Relaxed structures from a DFT study of Au on Si's site next to interstitial O in Si (Fd-3m)

They can include metastable forms, forms that only their symmetry keeps from distorting, and reference structures, such as a clean host or a free molecule. Many lattices were held, and may come from another functional. Learned potentials proposed many of the starting structures, and made any amorphous part.

A supercell with the defect (1 Au, 1 O and 215 Si atoms, charge +1), relaxed in r2SCAN:
217
Lattice="16.3327 0 0 0 0 16.3327 0 -16.3327 0" pbc="T T T"
Si 11.565 -15.657 0.684
Si 0.674 -15.649 0.676
Si 6.121 -15.638 0.663
Si 3.402 -12.925 0.676
Si 8.848 -12.916 0.666
Si 14.291 -12.932 0.682
Si 0.683 -10.208 0.682
Si 6.132 -10.197 0.671
Si 11.567 -10.213 0.689
Si 3.422 -7.483 0.675
Si 8.849 -7.484 0.683
Si 14.283 -7.49 0.694
Si 0.684 -4.762 0.69
Si 6.132 -4.763 0.681
Si 11.566 -4.764 0.684
Si 3.389 -2.034 0.66
Si 8.845 -2.04 0.678
Si 14.282 -2.042 0.683
Si 4.76 -14.282 2.033
Si 10.203 -14.277 2.028
Si 15.648 -14.292 2.042
Si 2.041 -11.567 2.041
Si 12.928 -11.575 2.045
Si 7.486 -11.548 2.04
Si 15.65 -8.851 2.043
Si 4.775 -8.843 2.042
Si 10.208 -8.842 2.048
Si 2.049 -6.131 2.029
Si 4.735 -3.4 2.004
Si 10.206 -3.4 2.043
Si 15.646 -3.403 2.038
Si 2.032 -0.676 2.029
Si 7.476 -0.666 2.019
Si 7.497 -6.118 2.051
Si 12.92 -6.123 2.052
Si 12.92 -0.689 2.054
Si 6.061 -2.01 3.338
Si 14.284 -15.654 3.404
Si 3.381 -15.636 3.386
Si 8.829 -15.63 3.38
Si 0.674 -12.926 3.399
Si 6.121 -12.913 3.388
Si 11.565 -12.934 3.407
Si 3.407 -10.203 3.397
Si 8.848 -10.186 3.424
Si 14.287 -10.211 3.402
Si 0.69 -7.49 3.389
Si 6.131 -7.475 3.411
Si 11.556 -7.478 3.421
Si 3.388 -4.755 3.385
Si 14.293 -4.766 3.402
Si 8.843 -4.742 3.417
Si 11.557 -2.053 3.423
Si 0.669 -2.037 3.391
Si 7.476 -14.268 4.749
Si 4.732 -6.127 4.743
Si 15.67 -6.129 4.749
Si 2.026 -3.398 4.746
Si 7.388 -3.376 4.675
Si 4.734 -0.66 4.743
Si 10.182 -0.66 4.743
Si 2.032 -14.279 4.759
Si 12.92 -14.304 4.772
Si 4.764 -11.56 4.759
Si 10.208 -11.564 4.767
Si 15.645 -11.572 4.764
Si 2.039 -8.852 4.757
Si 7.484 -8.813 4.801
Si 12.931 -8.847 4.766
Si 10.197 -6.11 4.799
Si 12.95 -3.404 4.778
Si 15.652 -0.677 4.76
Si 8.628 -1.909 5.992
Si 11.556 -15.673 6.136
Si 0.669 -15.64 6.12
Si 6.061 -15.588 6.093
Si 3.39 -12.911 6.117
Si 8.845 -12.928 6.123
Si 14.282 -12.933 6.125
Si 0.696 -10.229 6.118
Si 6.126 -10.203 6.132
Si 11.566 -10.201 6.129
Si 3.393 -7.489 6.121
Si 14.366 -7.543 6.105
Si 11.717 -4.893 6.133
Si 0.686 -4.767 6.118
Si 6.062 -4.723 6.091
Si 3.366 -2.019 6.101
Si 14.312 -2.049 6.132
Si 8.84 -7.423 6.202
O 9.386 -2.938 7.016
Si 4.735 -14.254 7.483
Si 10.206 -14.292 7.483
Si 15.646 -14.288 7.486
Si 2.039 -11.575 7.488
Si 7.49 -11.566 7.486
Si 12.927 -11.57 7.488
Si 4.734 -8.865 7.48
Si 15.69 -8.884 7.491
Si 10.216 -8.832 7.507
Si 13.064 -6.208 7.498
Si 2.036 -6.131 7.483
Si 7.337 -6.085 7.494
Si 4.703 -3.382 7.465
Si 15.675 -3.405 7.488
Si 2.026 -0.663 7.48
Si 12.95 -0.695 7.487
Si 7.389 -0.592 7.46
Si 10.595 -3.703 7.786
Si 8.843 -15.666 8.825
Si 14.293 -15.651 8.849
Si 3.389 -15.636 8.838
Si 0.684 -12.94 8.845
Si 6.132 -12.93 8.846
Si 11.566 -12.933 8.847
Si 8.852 -10.205 8.85
Si 14.324 -10.245 8.846
Si 11.687 -7.556 8.84
Si 3.382 -4.763 8.846
Si 6.063 -2.009 8.806
Si 3.397 -10.226 8.853
Si 0.699 -7.506 8.852
Si 6.072 -7.497 8.856
Si 14.353 -4.782 8.865
Si 0.686 -2.035 8.85
Au 8.868 -4.907 8.987
Si 11.716 -2.049 8.976
Si 2.049 -14.28 10.213
Si 7.497 -14.3 10.201
Si 12.92 -14.302 10.206
Si 4.785 -11.561 10.208
Si 10.211 -11.57 10.209
Si 15.664 -11.598 10.219
Si 2.043 -8.868 10.218
Si 12.992 -8.9 10.236
Si 7.501 -8.819 10.191
Si 10.452 -6.157 10.242
Si 4.718 -6.135 10.217
Si 15.691 -6.145 10.228
Si 2.036 -3.4 10.214
Si 7.339 -3.411 10.169
Si 4.733 -0.661 10.21
Si 10.197 -0.715 10.193
Si 15.67 -0.666 10.212
Si 13.064 -3.415 10.29
Si 8.88 -7.434 11.518
Si 8.841 -2.119 11.506
Si 6.132 -15.661 11.558
Si 11.556 -15.67 11.561
Si 0.69 -15.638 11.573
Si 3.422 -12.925 11.566
Si 8.849 -12.932 11.567
Si 14.283 -12.944 11.573
Si 0.686 -10.229 11.578
Si 6.143 -10.187 11.562
Si 11.578 -10.22 11.575
Si 3.384 -7.503 11.586
Si 14.327 -7.505 11.588
Si 0.699 -4.769 11.589
Si 6.073 -4.773 11.579
Si 11.687 -4.757 11.64
Si 3.394 -2.038 11.572
Si 14.366 -2.021 11.626
Si 4.775 -14.292 12.926
Si 10.208 -14.297 12.926
Si 15.65 -14.292 12.934
Si 2.055 -11.577 12.934
Si 7.494 -11.559 12.921
Si 12.931 -11.58 12.94
Si 15.673 -8.867 12.949
Si 4.772 -8.846 12.929
Si 10.225 -8.824 12.907
Si 7.501 -6.108 12.903
Si 4.735 -3.397 12.948
Si 10.216 -3.424 12.915
Si 2.039 -0.674 12.935
Si 7.485 -0.717 12.897
Si 12.931 -0.683 12.93
Si 12.993 -6.153 12.983
Si 2.043 -6.135 12.952
Si 15.69 -3.408 12.967
Si 8.848 -15.674 14.269
Si 14.287 -15.652 14.294
Si 3.407 -15.647 14.286
Si 0.683 -12.931 14.291
Si 6.132 -12.92 14.28
Si 11.567 -12.938 14.296
Si 3.41 -10.209 14.291
Si 8.855 -10.189 14.272
Si 14.292 -10.216 14.299
Si 0.686 -7.495 14.312
Si 6.143 -7.479 14.27
Si 11.578 -7.492 14.303
Si 3.398 -4.77 14.308
Si 8.852 -4.766 14.288
Si 14.324 -4.763 14.328
Si 0.696 -2.035 14.312
Si 6.126 -2.049 14.286
Si 11.566 -2.046 14.284
Si 7.485 -14.289 15.631
Si 10.21 -11.556 15.639
Si 7.494 -8.837 15.642
Si 4.785 -6.125 15.644
Si 7.49 -3.403 15.649
Si 4.764 -0.676 15.643
Si 10.208 -0.683 15.648
Si 2.041 -14.291 15.651
Si 12.928 -14.295 15.658
Si 4.769 -11.568 15.651
Si 15.655 -11.573 15.656
Si 2.055 -8.851 15.66
Si 12.93 -8.857 15.663
Si 10.211 -6.126 15.653
Si 15.664 -6.136 15.681
Si 2.039 -3.405 15.658
Si 12.927 -3.405 15.653
Si 15.645 -0.681 15.655
